Relaxed structures from a DFT study of CHCHCHCH adsorbed on Si-terminated C54-TiSi2(111)

They can include metastable forms and reference structures, such as a clean host or a free molecule. Learned potentials proposed many of the starting structures, and made any amorphous part.

A slab (C4H4Si48Ti24), relaxed in rev-vdW-DF2 with the first 30 atoms held:
80
Lattice="11.8869 0 0 -3.2621 11.4608 0 0 0 22.5" pbc="T T F"
Si 0.07 2.651 6
Si 6.014 2.651 6
Si 2.945 6.471 6
Si 8.889 6.471 6
Si -0.123 10.292 6
Si 5.82 10.292 6
Si 3.042 1.896 6.934
Si 8.986 1.896 6.934
Si -0.026 5.716 6.934
Si 5.917 5.716 6.934
Si 2.849 9.536 6.934
Si 8.792 9.536 6.934
Ti 5.072 0.384 7.256
Ti 11.016 0.384 7.256
Ti 2.004 4.204 7.256
Ti 7.947 4.204 7.256
Ti -1.065 8.024 7.256
Ti 4.879 8.024 7.256
Ti -0.968 3.448 8.19
Ti 4.975 3.448 8.19
Ti 1.907 7.269 8.19
Ti 7.85 7.269 8.19
Ti -1.162 11.089 8.19
Ti 4.782 11.089 8.19
Si 1.062 1.936 8.512
Si 7.005 1.936 8.512
Si 3.937 5.757 8.512
Si 9.88 5.757 8.512
Si 0.868 9.577 8.512
Si 6.812 9.577 8.512
Si 9.926 1.204 9.447
Si -2.107 8.856 9.44
Si 3.804 8.863 9.449
Si 3.991 1.21 9.455
Si 0.933 5.022 9.457
Si 6.861 5.029 9.455
Si 2.922 3.449 9.725
Si 8.864 3.457 9.732
Si -0.14 7.263 9.729
Si 5.775 7.282 9.729
Si 2.721 11.101 9.701
Si 8.65 11.089 9.734
Si -0.066 2.68 10.526
Si 5.875 2.715 10.539
Si 2.821 6.534 10.531
Si 8.8 6.493 10.547
Si -0.226 10.358 10.542
Si 5.737 10.371 10.7
Ti 7.901 1.203 11.045
Ti 1.982 1.184 11.137
Ti -1.063 4.981 11.134
Ti 4.857 5.008 11.126
Ti 1.801 8.829 11.104
Ti 7.783 8.781 11.06
Ti 4.954 0.419 11.878
Ti 1.87 4.247 11.893
Ti 7.803 4.253 11.904
Ti -1.19 8.062 11.893
Ti 10.848 0.422 11.977
Ti 4.738 8.106 11.987
Si 6.736 6.543 12.148
Si -2.273 10.361 12.147
Si 3.84 2.729 12.238
Si 3.736 10.429 12.188
Si 9.729 2.717 12.257
Si 0.763 6.562 12.251
Si 6.193 2.538 12.893
Si 0.181 2.632 12.87
Si 3.101 6.346 12.875
Si 9.063 6.38 12.92
Si 0.054 10.197 12.904
Si 6.76 9.506 13.222
C 4.835 9.517 13.716
H 4.29 8.588 14.039
C 7.005 11.051 14.167
H 7.975 11.432 14.508
C 4.712 10.6 14.696
C 5.818 11.396 14.892
H 3.781 10.736 15.253
H 9.058 0.771 15.596

A slab (C4H4Si48Ti24), relaxed in rev-vdW-DF2 with the first 30 atoms held:
80
Lattice="11.8869 0 0 -3.2621 11.4608 0 0 0 22.5" pbc="T T F"
Si 0.07 2.651 6
Si 6.014 2.651 6
Si 2.945 6.471 6
Si 8.889 6.471 6
Si -0.123 10.292 6
Si 5.82 10.292 6
Si 3.042 1.896 6.934
Si 8.986 1.896 6.934
Si -0.026 5.716 6.934
Si 5.917 5.716 6.934
Si 2.849 9.536 6.934
Si 8.792 9.536 6.934
Ti 5.072 0.384 7.256
Ti 11.016 0.384 7.256
Ti 2.004 4.204 7.256
Ti 7.947 4.204 7.256
Ti -1.065 8.024 7.256
Ti 4.879 8.024 7.256
Ti -0.968 3.448 8.19
Ti 4.975 3.448 8.19
Ti 1.907 7.269 8.19
Ti 7.85 7.269 8.19
Ti -1.162 11.089 8.19
Ti 4.782 11.089 8.19
Si 1.062 1.936 8.512
Si 7.005 1.936 8.512
Si 3.937 5.757 8.512
Si 9.88 5.757 8.512
Si 0.868 9.577 8.512
Si 6.812 9.577 8.512
Si 3.955 1.222 9.442
Si 9.942 1.226 9.446
Si 0.922 5.036 9.455
Si 6.88 5.023 9.454
Si -2.127 8.849 9.456
Si 3.813 8.857 9.451
Si 2.917 3.478 9.719
Si 8.875 3.461 9.73
Si -0.145 7.28 9.736
Si 5.797 7.257 9.714
Si 2.664 11.113 9.72
Si 8.659 11.095 9.692
Si -0.049 2.704 10.533
Si 5.921 2.727 10.518
Si 2.832 6.514 10.537
Si 5.769 10.386 10.536
Si 8.762 6.492 10.551
Si -0.221 10.343 10.696
Ti 1.972 1.183 11.115
Ti 7.948 1.201 11.121
Ti -1.07 5 11.133
Ti 4.875 5.005 11.105
Ti 1.824 8.815 11.12
Ti 7.711 8.782 11.074
Ti 10.882 0.44 11.889
Ti 1.875 4.266 11.898
Ti 7.822 4.257 11.896
Ti -1.197 8.075 11.904
Ti 4.79 8.062 11.876
Si -2.331 10.336 12.044
Si 3.766 10.372 12.036
Ti 4.892 0.288 12.182
Si 3.846 2.773 12.15
Si 9.765 2.744 12.266
Si 6.722 6.54 12.259
Si 0.765 6.569 12.264
Si 0.21 2.612 12.888
Si 6.161 2.583 12.859
Si 3.111 6.434 12.891
Si 9.056 6.411 12.92
Si 6.045 10.159 12.912
Si 0.112 9.733 13.377
C 3.169 0.101 13.788
H 2.23 0.661 13.827
C 1.884 9.912 13.9
H 2.617 9.113 14.012
C 4.298 0.606 14.471
C 2.153 11.196 14.469
H 4.32 1.574 14.976
H 3.099 11.451 14.951

A slab (C4H4Si48Ti24), relaxed in rev-vdW-DF2 with the first 30 atoms held:
80
Lattice="11.8869 0 0 -3.2621 11.4608 0 0 0 22.5" pbc="T T F"
Si 0.07 2.651 6
Si 6.014 2.651 6
Si 2.945 6.471 6
Si 8.889 6.471 6
Si -0.123 10.292 6
Si 5.82 10.292 6
Si 3.042 1.896 6.934
Si 8.986 1.896 6.934
Si -0.026 5.716 6.934
Si 5.917 5.716 6.934
Si 2.849 9.536 6.934
Si 8.792 9.536 6.934
Ti 5.072 0.384 7.256
Ti 11.016 0.384 7.256
Ti 2.004 4.204 7.256
Ti 7.947 4.204 7.256
Ti -1.065 8.024 7.256
Ti 4.879 8.024 7.256
Ti -0.968 3.448 8.19
Ti 4.975 3.448 8.19
Ti 1.907 7.269 8.19
Ti 7.85 7.269 8.19
Ti -1.162 11.089 8.19
Ti 4.782 11.089 8.19
Si 1.062 1.936 8.512
Si 7.005 1.936 8.512
Si 3.937 5.757 8.512
Si 9.88 5.757 8.512
Si 0.868 9.577 8.512
Si 6.812 9.577 8.512
Si 9.926 1.213 9.445
Si 6.867 5.007 9.449
Si -2.18 8.867 9.421
Si 3.814 8.854 9.445
Si 3.993 1.202 9.45
Si 0.914 5.037 9.465
Si 8.859 3.434 9.724
Si 2.921 3.452 9.726
Si -0.207 7.316 9.737
Si 5.797 7.261 9.733
Si 2.73 11.086 9.723
Si 8.639 11.121 9.67
Si -0.071 2.711 10.541
Si 5.897 2.675 10.537
Si 8.682 6.465 10.454
Si 5.687 10.327 10.539
Si 2.906 6.541 10.551
Si -0.158 10.4 10.717
Ti 1.953 1.195 11.048
Ti 7.941 1.167 11.114
Ti -1.122 4.996 11.117
Ti 4.886 4.963 11.104
Ti 1.833 8.807 11.116
Ti 7.706 8.786 11.101
Ti 4.972 0.437 11.894
Ti 10.889 0.421 11.863
Ti 1.91 4.214 11.908
Ti 7.824 4.252 11.903
Ti 4.734 8.063 11.896
Si 0.85 6.45 11.995
Si -2.263 10.364 12.009
Si 3.821 2.671 12.249
Si 9.785 2.726 12.243
Ti -0.979 8.188 12.22
Si 6.668 6.551 12.307
Si 3.637 10.369 12.286
Si 9.023 6.504 12.743
Si 0.258 2.528 12.89
Si 6.173 2.588 12.893
Si 3.249 6.223 12.899
Si 5.993 10.205 12.89
Si 0.537 10.231 13.439
H 1.886 8.028 13.945
C 0.89 8.464 13.862
C -1.296 9.839 13.864
H -1.983 10.603 14.255
C -0.22 7.78 14.454
C -1.409 8.532 14.487
H -0.145 6.782 14.894
H -2.292 8.218 15.046

A slab (C4H4Si48Ti24), relaxed in rev-vdW-DF2 with the first 30 atoms held:
80
Lattice="11.8869 0 0 -3.2621 11.4608 0 0 0 22.5" pbc="T T F"
Si 0.07 2.651 6
Si 6.014 2.651 6
Si 2.945 6.471 6
Si 8.889 6.471 6
Si -0.123 10.292 6
Si 5.82 10.292 6
Si 3.042 1.896 6.934
Si 8.986 1.896 6.934
Si -0.026 5.716 6.934
Si 5.917 5.716 6.934
Si 2.849 9.536 6.934
Si 8.792 9.536 6.934
Ti 5.072 0.384 7.256
Ti 11.016 0.384 7.256
Ti 2.004 4.204 7.256
Ti 7.947 4.204 7.256
Ti -1.065 8.024 7.256
Ti 4.879 8.024 7.256
Ti -0.968 3.448 8.19
Ti 4.975 3.448 8.19
Ti 1.907 7.269 8.19
Ti 7.85 7.269 8.19
Ti -1.162 11.089 8.19
Ti 4.782 11.089 8.19
Si 1.062 1.936 8.512
Si 7.005 1.936 8.512
Si 3.937 5.757 8.512
Si 9.88 5.757 8.512
Si 0.868 9.577 8.512
Si 6.812 9.577 8.512
Si 3.982 1.214 9.445
Si 0.924 5.007 9.449
Si -2.129 8.854 9.445
Si 3.764 8.867 9.421
Si 9.937 1.203 9.451
Si 6.857 5.037 9.465
Si 2.916 3.434 9.725
Si 8.865 3.453 9.726
Si -0.147 7.261 9.733
Si 5.737 7.317 9.738
Si 2.696 11.121 9.67
Si 8.673 11.087 9.723
Si -0.047 2.676 10.537
Si 5.873 2.712 10.542
Si 2.739 6.465 10.454
Si -0.256 10.328 10.54
Si 8.849 6.541 10.55
Si 5.786 10.401 10.717
Ti 7.896 1.196 11.048
Ti 1.998 1.168 11.114
Ti -1.057 4.964 11.105
Ti 4.822 4.997 11.118
Ti 1.763 8.787 11.101
Ti 7.777 8.808 11.116
Ti 4.946 0.422 11.863
Ti 10.917 0.436 11.895
Ti 7.854 4.214 11.908
Ti 1.881 4.252 11.903
Ti -1.209 8.063 11.896
Si 6.794 6.451 11.998
Si 3.681 10.366 12.009
Si 3.842 2.727 12.242
Si 9.765 2.671 12.249
Ti 4.965 8.189 12.222
Si 0.726 6.552 12.308
Si -2.305 10.369 12.285
Si 3.08 6.503 12.744
Si 6.203 2.529 12.89
Si 0.23 2.589 12.893
Si 9.192 6.224 12.899
Si 0.051 10.205 12.891
Si 6.483 10.229 13.441
C 6.83 8.461 13.87
C 4.648 9.844 13.864
H 7.824 8.022 13.955
H 3.965 10.613 14.252
C 5.716 7.783 14.46
C 4.53 8.538 14.488
H 5.783 6.785 14.901
H 3.643 8.227 15.043

A slab (C4H4Si48Ti24), relaxed in rev-vdW-DF2 with the first 30 atoms held:
80
Lattice="11.8869 0 0 -3.2621 11.4608 0 0 0 22.5" pbc="T T F"
Si 0.07 2.651 6
Si 6.014 2.651 6
Si 2.945 6.471 6
Si 8.889 6.471 6
Si -0.123 10.292 6
Si 5.82 10.292 6
Si 3.042 1.896 6.934
Si 8.986 1.896 6.934
Si -0.026 5.716 6.934
Si 5.917 5.716 6.934
Si 2.849 9.536 6.934
Si 8.792 9.536 6.934
Ti 5.072 0.384 7.256
Ti 11.016 0.384 7.256
Ti 2.004 4.204 7.256
Ti 7.947 4.204 7.256
Ti -1.065 8.024 7.256
Ti 4.879 8.024 7.256
Ti -0.968 3.448 8.19
Ti 4.975 3.448 8.19
Ti 1.907 7.269 8.19
Ti 7.85 7.269 8.19
Ti -1.162 11.089 8.19
Ti 4.782 11.089 8.19
Si 1.062 1.936 8.512
Si 7.005 1.936 8.512
Si 3.937 5.757 8.512
Si 9.88 5.757 8.512
Si 0.868 9.577 8.512
Si 6.812 9.577 8.512
Si 4.023 1.223 9.438
Si 9.949 1.207 9.45
Si 3.793 8.838 9.44
Si -2.143 8.853 9.446
Si 0.89 5.023 9.479
Si 6.867 5.04 9.457
Si 8.875 3.454 9.748
Si -0.151 7.286 9.703
Si 5.791 7.276 9.736
Si 2.724 11.082 9.72
Si 8.66 11.089 9.678
Si 2.895 3.457 9.75
Si 5.914 2.714 10.545
Si 2.823 6.509 10.548
Si 8.76 6.502 10.531
Si -0.211 10.34 10.53
Si 5.656 10.319 10.549
Si -0.051 2.745 10.675
Ti 2.021 1.161 11.032
Ti 7.938 1.183 11.117
Ti 4.854 4.993 11.128
Ti 1.811 8.834 11.099
Ti 7.716 8.819 11.096
Ti -1.129 5.044 11.278
Ti 10.887 0.307 11.86
Ti 4.956 0.457 11.885
Ti 7.887 4.301 11.929
Ti -1.155 8.108 11.859
Ti 4.677 8.079 11.877
Ti 1.801 4.202 12.017
Si -2.264 10.345 12.147
Si 3.842 2.736 12.211
Si 0.795 6.613 12.171
Si 9.873 2.527 12.278
Si 6.59 6.554 12.281
Si 3.636 10.396 12.26
Si 6.178 2.653 12.904
Si 3.095 6.392 12.918
Si 8.793 6.911 12.861
Si 0.062 10.247 12.9
Si 5.967 10.183 12.914
Si 0.478 1.9 13
C 9.847 4.064 13.287
H 8.85 4.338 13.752
C -1.004 4.799 13.918
C 1.032 3.267 14.084
C 0.321 4.441 14.312
H -1.32 5.747 14.368
H 1.93 3.099 14.687
H 0.792 5.184 14.967
